Relaxed structures: P-4m2 InGaP2(100) [zincblende (110)] on F-43m GaP(110)

1 cell of InGaP2(100) on 1 of GaP(110), with [010] along [1-10]; the film is strained by −3.6% and −4.8% in the plane and +3.3% along its normal. The learned potential PET-MAD placed the film on the substrate, for up to three pairs of terminations. DFT then relaxed up to 6 Å on each side of the interface, with the rest of the substrate held and the rest of the film rigid, and the same atoms of each slab alone.

The strained slab of P-4m2 InGaP2(100) [zincblende (110)] alone (6 Ga, 6 In and 12 P atoms), relaxed in r2SCAN+rVV10:
24
Lattice="3.8427 0 0 0 5.4344 0 0 0 38.4" pbc="T T F"
P 3.841 1.246 7.607
Ga 1.919 2.291 8.368
In 3.841 5.425 9.838
P 1.92 3.862 10.073
P 3.841 1.331 12.005
Ga 1.92 2.643 12.097
P 1.92 3.841 14.113
In 3.841 5.395 14.114
P 3.841 1.373 16.173
Ga 1.919 2.665 16.17
P 1.92 3.841 18.229
In 3.841 5.395 18.23
P 3.841 1.373 20.288
Ga 1.919 2.665 20.286
P 1.92 3.841 22.344
In 3.841 5.395 22.346
P 3.841 1.373 24.404
Ga 1.919 2.665 24.401
In 0 5.379 26.433
P 1.922 3.82 26.469
P 0.003 1.356 28.507
Ga 1.924 2.666 28.565
In 3.838 5 30.205
P 1.919 3.593 30.769

The interface (16 Ga, 6 In and 22 P atoms), relaxed in r2SCAN+rVV10:
44
Lattice="3.8427 0 0 0 5.4344 0 0 0 56" pbc="T T F"
P 3.837 1.202 6.782
Ga 1.916 2.338 7.382
Ga 3.842 0.001 8.832
P 1.919 4.078 8.918
P 3.842 1.336 10.809
Ga 1.922 2.704 10.846
Ga 0 0 12.745
P 1.921 4.076 12.745
P 0 1.359 14.666
Ga 1.921 2.717 14.666
Ga 0 0 16.588
P 1.921 4.076 16.588
P 0 1.359 18.509
Ga 1.921 2.717 18.509
Ga 0.001 0.004 20.432
P 1.919 4.083 20.41
Ga 1.922 2.713 22.304
P 3.842 1.367 22.358
P 1.923 4.095 24.183
Ga 0.002 5.417 24.267
P 0.001 1.133 26.32
In 1.924 2.695 26.256
P 1.923 4.088 28.33
Ga 0.002 5.386 28.361
P 0.003 1.129 30.405
In 1.926 2.68 30.386
P 1.925 4.082 32.446
Ga 0.003 5.374 32.443
P 0.004 1.116 34.502
In 1.925 2.67 34.503
P 1.925 4.082 36.561
Ga 0.003 5.374 36.559
P 0.004 1.116 38.617
In 1.925 2.67 38.619
P 1.925 4.082 40.677
Ga 0.003 5.374 40.674
P 0.004 1.116 42.733
In 1.925 2.67 42.734
Ga 0.005 5.348 44.745
P 1.927 4.043 44.828
P 0.007 1.131 46.766
In 1.93 2.689 46.986
Ga 0 5.012 48.48
P 1.923 3.956 49.218

The strained slab of P-4m2 InGaP2(100) [zincblende (110)] alone (6 Ga, 6 In and 12 P atoms), relaxed in r2SCAN+rVV10:
24
Lattice="3.8427 0 0 0 5.4344 0 0 0 38.4" pbc="T T F"
P 0.002 0.869 7.619
In 1.923 2.285 8.173
Ga 0.003 5.394 9.816
P 1.925 4.073 9.882
P 0.004 1.095 11.923
In 1.925 2.658 11.955
P 1.925 4.082 13.998
Ga 0.003 5.374 13.995
P 0.004 1.116 16.054
In 1.925 2.67 16.055
P 1.925 4.082 18.113
Ga 0.003 5.374 18.111
P 0.004 1.116 20.17
In 1.925 2.67 20.171
P 1.925 4.082 22.229
Ga 0.003 5.374 22.226
P 0.004 1.116 24.285
In 1.925 2.67 24.287
Ga 0.005 5.348 26.297
P 1.927 4.043 26.381
P 0.007 1.131 28.318
In 1.93 2.689 28.538
Ga 0 5.012 30.032
P 1.923 3.956 30.77
